Relaxed point defects in YCo4Ga (Cmmm)

Each is one defect in a periodic cell, named by the atoms that it adds and removes. Nearby atoms may have rearranged, and its site needn't be the most stable one. Unless it was free, the lattice is the bulk crystal's, which may come from another functional.

One interstitial H atom (Co32Ga8HY8, net moment 0.1 μB), relaxed in r2SCAN with the lattice free:
49
Lattice="-4.8794 -0.0073 -7.9982 4.8794 0.0073 -7.9982 4.8675 -8.9512 0" pbc="T T T"
Co 3.636 -6.704 -13.958
Co 1.202 -2.229 -14.032
Y 4.796 -8.939 -11.997
Co 2.319 -7.246 -12.003
Co 4.953 -6.162 -12.003
Y 2.475 -4.469 -11.997
Co 0.088 -2.769 -11.979
Co 2.316 -1.688 -11.979
Co 3.636 -6.704 -10.051
Co -1.253 -2.232 -10.065
Co 3.657 -2.225 -10.065
Ga 2.417 -8.944 -10.009
Ga 7.298 -8.933 -10.004
Co 1.2 -6.702 -9.958
Co 6.072 -6.707 -9.958
Ga -0.027 -4.475 -10.004
Ga 4.854 -4.464 -10.009
Co 1.202 -2.229 -9.927
Y 0.07 -8.908 -8.004
Co 7.396 -7.263 -8.003
Co 2.516 -7.232 -8.004
Co 4.756 -6.177 -8.004
Co -0.125 -6.146 -8.003
Y 7.201 -4.5 -8.004
Y 2.377 -4.443 -8.003
Co -0.299 -2.877 -8.004
Co 4.796 -2.745 -8.004
H 1.202 -2.229 -7.993
Co -2.392 -1.712 -8.004
Co 2.703 -1.58 -8.004
Y 0.027 -0.014 -8.003
Co 1.202 -2.229 -6.08
Ga 2.417 -8.944 -5.998
Ga 7.299 -8.933 -6.003
Co 1.2 -6.702 -6.049
Co 3.636 -6.704 -5.956
Co 6.072 -6.707 -6.049
Ga -0.027 -4.475 -6.003
Ga 4.854 -4.464 -5.998
Co -1.254 -2.232 -5.943
Co 3.658 -2.225 -5.943
Y 4.796 -8.939 -4.01
Co 2.319 -7.246 -4.004
Co 4.953 -6.162 -4.004
Y 2.475 -4.47 -4.01
Co 0.088 -2.769 -4.028
Co 2.315 -1.688 -4.028
Co 3.636 -6.704 -2.049
Co 1.202 -2.229 -1.976
